Relaxed surfaces of Hf5B8SnPb (P-6m2)

Miller indices refer to the conventional cell with roughly a = 3.2 Å, c = 87.9 Å. A slab's termination, or an adsorbate's site, needn't be the most stable one. Unless it was free, the lattice is the bulk crystal's, which may come from another functional.

A (10-11) slab (128 B, 80 Hf, 16 Pb and 16 Sn atoms), relaxed in r2SCAN with the first 114 atoms held:
240
Lattice="3.1703 0 0 1.5852 87.9646 0 0 0 28.5274" pbc="T T F"
Hf 3.17 52.92 11.697
B 1.585 83.63 11.74
B 1.585 25.989 11.772
Hf 3.17 56.322 11.803
B 1.585 29.452 11.88
Hf 3.17 59.787 11.911
B 3.17 3.878 11.997
B 1.585 32.915 11.988
Hf 3.17 63.248 12.02
B 3.17 7.347 12.105
Pb 1.585 37.209 12.122
Hf 3.17 66.659 12.126
B 3.17 10.812 12.213
Pb 1.585 40.511 12.225
B 3.17 14.281 12.322
Sn 1.585 43.739 12.326
Hf 3.17 71.525 12.278
Pb 1.585 46.968 12.427
Hf 3.17 74.937 12.385
Pb 1.585 50.27 12.53
Hf 3.17 78.4 12.493
B 3.17 22.492 12.578
Hf 3.17 81.862 12.601
B 3.17 25.961 12.686
B 1.585 54.564 12.664
Hf 3.17 85.274 12.707
B 3.17 29.426 12.795
B 1.585 58.027 12.772
Hf 1.585 2.177 12.859
B 3.17 32.895 12.903
B 1.585 61.49 12.88
Hf 1.585 5.588 12.966
B 1.585 64.955 12.989
Hf 1.585 9.051 13.074
Sn 1.585 69.063 13.117
Hf 1.585 12.513 13.182
B 1.585 73.175 13.245
Hf 1.585 15.925 13.289
Hf 1.585 20.791 13.441
B 1.585 76.639 13.353
Hf 1.585 24.202 13.547
B 1.585 80.104 13.462
B 3.17 54.526 13.579
B 1.585 83.568 13.57
Hf 1.585 27.664 13.655
B 3.17 57.996 13.687
Sn 1.585 87.679 13.698
B 3.17 3.826 13.827
Hf 1.585 31.128 13.763
B 3.17 61.46 13.795
B 3.17 7.289 13.935
Hf 1.585 34.53 13.87
B 3.17 64.93 13.903
B 3.17 10.755 14.043
B 3.17 14.219 14.151
B 3.17 73.141 14.16
Sn 3.17 18.33 14.279
B 3.17 76.61 14.268
B 3.17 22.439 14.408
Hf 1.585 52.835 14.441
B 3.17 80.075 14.376
B 3.17 25.903 14.516
Hf 1.585 56.237 14.548
B 3.17 83.544 14.485
B 3.17 29.366 14.624
B 1.585 3.792 14.741
B 3.17 32.829 14.732
Hf 1.585 59.701 14.656
B 1.585 7.261 14.849
Hf 1.585 63.163 14.764
Pb 3.17 37.123 14.866
Hf 1.585 66.574 14.87
B 1.585 10.727 14.958
Pb 3.17 40.425 14.969
Hf 1.585 71.44 15.022
B 1.585 14.195 15.066
Sn 3.17 43.654 15.07
Hf 1.585 74.852 15.129
Pb 3.17 46.882 15.171
Hf 1.585 78.314 15.237
B 1.585 22.406 15.322
Pb 3.17 50.184 15.274
Hf 1.585 81.777 15.345
B 1.585 25.876 15.431
B 3.17 54.478 15.408
B 1.585 29.34 15.539
B 3.17 57.941 15.516
Hf 1.585 85.188 15.452
Hf 3.17 2.091 15.604
B 1.585 32.81 15.647
B 3.17 61.405 15.625
Hf 3.17 5.502 15.71
B 3.17 64.869 15.733
Hf 3.17 8.965 15.818
Hf 3.17 12.427 15.926
Sn 3.17 68.977 15.861
Hf 3.17 15.839 16.033
B 3.17 73.089 15.989
B 3.17 76.553 16.098
Hf 3.17 20.705 16.185
B 3.17 80.018 16.206
Hf 3.17 24.116 16.291
B 1.585 54.441 16.323
B 3.17 83.482 16.314
Hf 3.17 27.578 16.4
B 1.585 57.91 16.431
Sn 3.17 87.593 16.442
Hf 3.17 31.042 16.508
B 1.585 61.375 16.539
B 1.585 3.74 16.571
Hf 3.17 34.444 16.614
B 1.585 64.844 16.648
B 1.585 7.204 16.679
B 1.585 10.669 16.787
B 1.585 65.046 7.855
B 1.585 73.396 8.112
B 3.17 65.042 8.371
B 1.585 83.669 8.435
B 3.17 73.369 8.631
B 3.17 4.04 8.695
B 3.17 14.324 9.015
B 3.17 83.664 8.955
B 1.585 4.013 9.214
Hf 1.585 56.364 9.171
B 3.17 22.644 9.273
Hf 1.585 59.811 9.28
Hf 1.585 63.289 9.339
Hf 1.585 66.713 9.391
B 1.585 14.318 9.535
Hf 1.585 71.64 9.543
B 3.17 32.997 9.61
Hf 1.585 75.053 9.707
B 1.585 22.619 9.793
Hf 1.585 78.482 9.869
Hf 1.585 81.918 9.924
B 3.17 54.743 9.979
B 3.17 58.096 10.046
Sn 3.17 69.161 9.995
Hf 1.585 85.334 9.972
Hf 3.17 2.285 10.126
B 1.585 32.975 10.121
B 3.17 61.528 10.141
B 3.17 65.019 10.241
Hf 3.17 5.696 10.288
Hf 3.17 9.132 10.454
Hf 3.17 12.572 10.503
B 3.17 73.276 10.502
Hf 3.17 15.985 10.553
B 3.17 76.754 10.631
Sn 3.17 87.775 10.585
Hf 3.17 20.895 10.709
B 1.585 54.556 10.745
B 3.17 80.159 10.737
B 3.17 83.641 10.828
Hf 3.17 24.301 10.867
B 1.585 58.05 10.948
Hf 3.17 27.746 11.035
B 1.585 61.513 11.045
B 1.585 3.922 11.086
Hf 3.17 31.21 11.076
B 1.585 7.401 11.21
Sn 1.585 18.423 11.169
Hf 3.17 34.636 11.178
B 1.585 64.997 11.151
B 1.585 10.813 11.316
B 1.585 14.292 11.41
B 1.585 73.242 11.409
B 1.585 76.712 11.527
B 1.585 80.145 11.635
B 1.585 22.533 11.667
B 1.585 14.158 16.896
B 1.585 73.035 16.893
B 1.585 76.507 17.004
Sn 1.585 18.241 17.091
B 1.585 80.008 17.113
B 1.585 22.327 17.152
Hf 3.17 52.696 17.156
B 1.585 83.479 17.219
B 1.585 25.799 17.268
Hf 3.17 56.104 17.289
B 1.585 29.295 17.381
Hf 3.17 59.647 17.395
Hf 3.17 63.111 17.429
B 3.17 3.687 17.474
B 1.585 32.749 17.467
Hf 3.17 66.534 17.55
B 3.17 7.158 17.585
B 3.17 10.659 17.695
Hf 3.17 71.308 17.699
B 3.17 14.135 17.801
Hf 3.17 74.736 17.792
Pb 1.585 36.95 17.91
Sn 1.585 43.334 17.998
Hf 3.17 78.228 17.986
Hf 3.17 81.726 18.01
B 3.17 22.295 18.055
B 1.585 54.364 18.132
Hf 3.17 85.153 18.131
B 3.17 25.765 18.17
Hf 1.585 1.959 18.28
B 3.17 29.271 18.284
B 1.585 57.829 18.319
Hf 1.585 5.387 18.373
B 3.17 32.72 18.355
B 1.585 61.4 18.424
Pb 1.585 40.125 18.531
Pb 1.585 50.144 18.469
Hf 1.585 8.88 18.567
Hf 1.585 12.382 18.589
Pb 1.585 46.644 18.614
Hf 1.585 15.798 18.731
B 3.17 57.84 18.841
Sn 1.585 68.887 18.756
Hf 1.585 20.576 18.881
B 3.17 61.359 18.947
B 1.585 76.387 18.891
Hf 1.585 23.99 18.957
B 3.17 54.231 18.955
B 1.585 80.009 19.004
Hf 1.585 27.483 19.145
Hf 1.585 30.993 19.186
Sn 1.585 87.503 19.338
Hf 1.585 34.27 19.36
B 3.17 76.401 19.412
B 3.17 7.039 19.472
B 3.17 79.962 19.523
B 3.17 10.663 19.584
B 1.585 7.053 19.993
Sn 3.17 18.15 19.964
Hf 1.585 52.91 19.98
B 1.585 10.618 20.102
B 3.17 25.645 20.054
B 3.17 29.265 20.169
Sn 3.17 44.173 20.524
B 1.585 25.658 20.575
B 1.585 29.214 20.686
Pb 3.17 36.438 20.886
Pb 3.17 39.5 21.426
Pb 3.17 50.548 21.421
Pb 3.17 47.195 21.494

A (10-12) slab (128 B, 80 Hf, 16 Pb and 16 Sn atoms), relaxed in r2SCAN with the first 143 atoms held:
240
Lattice="3.1703 0 0 0 88.093 0 0 0 29.8171" pbc="T T F"
Hf 0 8.952 11.743
Hf 1.585 52.843 11.733
B 1.585 83.588 11.82
B 1.585 25.867 11.882
Pb 0 40.423 11.875
Hf 1.585 56.24 11.945
Hf 0 12.409 11.959
B 1.585 29.326 12.098
Sn 0 43.647 12.076
B 0 73.148 12.085
Sn 1.585 87.694 12.076
Hf 0 15.816 12.172
Hf 1.585 59.7 12.162
B 1.585 3.706 12.332
B 1.585 32.79 12.315
Pb 0 46.871 12.277
B 0 76.612 12.301
Hf 1.585 63.156 12.377
B 1.585 7.165 12.548
Hf 0 20.675 12.475
Pb 0 50.168 12.483
B 0 80.073 12.517
Hf 1.585 66.562 12.59
Hf 0 24.081 12.688
B 0 83.536 12.733
B 1.585 10.625 12.764
B 0 54.456 12.751
Hf 0 27.538 12.904
Hf 1.585 71.421 12.894
B 1.585 14.084 12.981
B 0 57.914 12.967
Hf 0 30.997 13.12
Hf 1.585 74.828 13.106
B 0 3.644 13.245
Sn 1.585 18.189 13.237
B 0 61.372 13.183
Hf 0 34.394 13.332
Hf 1.585 78.285 13.322
B 0 64.831 13.399
B 0 7.108 13.462
B 1.585 22.292 13.493
Hf 1.585 81.743 13.538
B 0 10.568 13.678
B 1.585 25.751 13.709
B 1.585 54.39 13.664
Sn 0 68.934 13.655
Hf 1.585 85.149 13.751
B 0 14.032 13.894
B 1.585 29.209 13.925
B 1.585 57.855 13.88
B 0 73.04 13.912
Hf 1.585 1.917 14.055
B 1.585 32.667 14.141
B 1.585 61.314 14.096
B 0 76.498 14.128
Hf 1.585 5.323 14.267
B 1.585 64.778 14.313
B 0 79.958 14.344
B 0 22.231 14.406
Pb 1.585 36.955 14.409
Hf 1.585 8.781 14.483
Hf 0 52.672 14.474
B 0 25.695 14.623
Pb 1.585 40.252 14.615
B 0 83.417 14.56
Hf 1.585 12.238 14.699
Hf 0 56.069 14.686
B 0 29.155 14.839
Sn 1.585 43.476 14.816
B 1.585 72.977 14.825
Sn 0 87.523 14.816
Hf 1.585 15.645 14.912
Hf 0 59.528 14.902
Pb 1.585 46.7 15.018
B 1.585 76.441 15.041
B 0 3.535 15.073
B 0 32.619 15.055
Hf 0 62.985 15.118
Hf 1.585 20.504 15.215
Pb 1.585 49.997 15.223
B 0 6.994 15.289
Hf 0 66.391 15.33
B 1.585 79.901 15.257
Hf 1.585 23.91 15.428
B 0 10.454 15.505
B 1.585 54.285 15.491
B 1.585 83.365 15.474
Hf 1.585 27.367 15.644
Hf 0 71.25 15.634
B 0 13.913 15.721
B 1.585 57.743 15.707
Hf 0 74.657 15.847
Hf 1.585 30.826 15.86
B 1.585 61.201 15.923
B 1.585 3.473 15.986
Sn 0 18.018 15.977
Hf 1.585 34.223 16.072
B 1.585 64.66 16.139
Hf 0 78.114 16.063
B 1.585 6.936 16.202
B 0 22.121 16.233
Hf 0 81.572 16.279
B 1.585 10.397 16.418
B 0 25.58 16.449
B 0 54.219 16.404
Sn 1.585 68.763 16.396
Hf 0 84.978 16.491
B 1.585 13.861 16.635
B 0 57.683 16.621
B 0 29.038 16.665
B 1.585 72.868 16.652
Hf 0 1.746 16.795
B 0 61.143 16.837
B 0 32.496 16.881
B 1.585 76.327 16.868
Hf 0 5.152 17.008
B 1.585 22.06 17.147
Pb 0 36.784 17.149
B 0 64.607 17.053
B 1.585 79.787 17.084
Hf 0 8.61 17.224
Hf 1.585 52.501 17.214
B 1.585 83.246 17.3
Hf 0 12.067 17.439
B 1.585 25.524 17.363
Pb 0 40.081 17.355
Hf 1.585 55.898 17.426
B 1.585 28.983 17.579
Sn 0 43.305 17.556
Hf 1.585 59.357 17.642
B 0 72.806 17.565
Sn 1.585 87.351 17.556
Hf 0 15.474 17.652
B 1.585 3.364 17.813
B 1.585 32.448 17.795
Pb 0 46.529 17.758
B 0 76.27 17.781
Hf 1.585 62.814 17.858
B 1.585 6.822 18.029
Hf 0 20.333 17.956
Pb 0 49.826 17.964
B 0 79.73 17.997
Hf 1.585 66.22 18.071
B 1.585 14.322 7.847
B 0 14.314 8.368
B 1.585 22.666 8.367
B 0 22.625 8.886
B 1.585 32.941 9.015
Hf 1.585 9.051 9.113
Hf 1.585 12.534 9.279
Hf 1.585 15.945 9.439
B 0 83.716 9.441
B 0 32.921 9.533
Hf 1.585 20.87 9.749
B 0 7.462 9.868
B 0 3.798 9.955
B 0 10.752 10.038
Hf 1.585 24.275 10.012
B 1.585 83.697 9.956
Sn 0 18.376 10.119
B 0 14.238 10.235
Hf 1.585 27.7 10.288
B 1.585 54.605 10.334
Hf 1.585 31.142 10.44
B 1.585 3.765 10.457
Hf 1.585 34.552 10.612
B 1.585 7.294 10.679
Hf 0 78.367 10.712
B 0 22.479 10.753
B 1.585 10.699 10.936
B 0 54.582 10.861
Hf 0 81.9 10.856
B 0 25.948 10.99
B 1.585 64.983 10.984
B 1.585 14.184 11.146
Hf 0 85.323 11.052
B 0 29.357 11.202
Pb 0 37.15 11.25
Hf 0 2.028 11.383
B 0 32.834 11.413
Hf 0 5.536 11.499
B 0 64.944 11.512
B 1.585 73.185 11.523
B 1.585 76.776 11.468
B 1.585 80.097 11.612
B 1.585 22.416 11.66
Hf 0 23.721 18.091
B 0 54.099 18.219
B 0 83.211 18.205
B 1.585 10.297 18.318
Hf 0 27.193 18.389
Hf 1.585 71.087 18.385
Hf 0 30.689 18.532
B 0 57.552 18.458
Hf 1.585 74.451 18.537
B 0 3.321 18.722
Hf 0 34.07 18.745
B 0 61.046 18.674
B 0 10.254 18.844
Hf 1.585 77.899 18.835
B 0 6.673 18.86
Sn 1.585 17.838 18.874
B 0 64.515 18.884
Hf 1.585 81.439 18.941
B 1.585 54.03 19.113
B 1.585 25.334 19.242
Sn 0 68.606 19.233
Hf 1.585 84.854 19.171
B 1.585 57.488 19.358
B 0 72.708 19.394
Hf 1.585 1.578 19.493
B 1.585 28.937 19.465
Hf 1.585 5.049 19.618
B 1.585 60.994 19.575
B 0 76.125 19.643
B 0 25.33 19.765
B 1.585 64.463 19.785
Hf 0 52.321 19.882
B 0 79.654 19.881
B 0 28.874 19.983
Pb 1.585 36.44 20.147
Hf 0 55.681 20.091
Sn 1.585 43.153 20.201
B 1.585 72.656 20.293
Pb 1.585 39.827 20.354
Hf 0 59.187 20.385
B 1.585 75.961 20.437
B 1.585 79.63 20.391
Sn 0 87.19 20.437
Hf 0 62.69 20.523
Pb 1.585 46.408 20.767
Hf 0 66.096 20.77
Pb 1.585 49.792 20.974
Hf 0 70.936 21.102
B 1.585 57.312 21.233
Hf 0 74.348 21.201
B 1.585 60.935 21.46
B 0 57.312 21.751
B 0 60.875 21.976
Sn 1.585 68.438 22.077
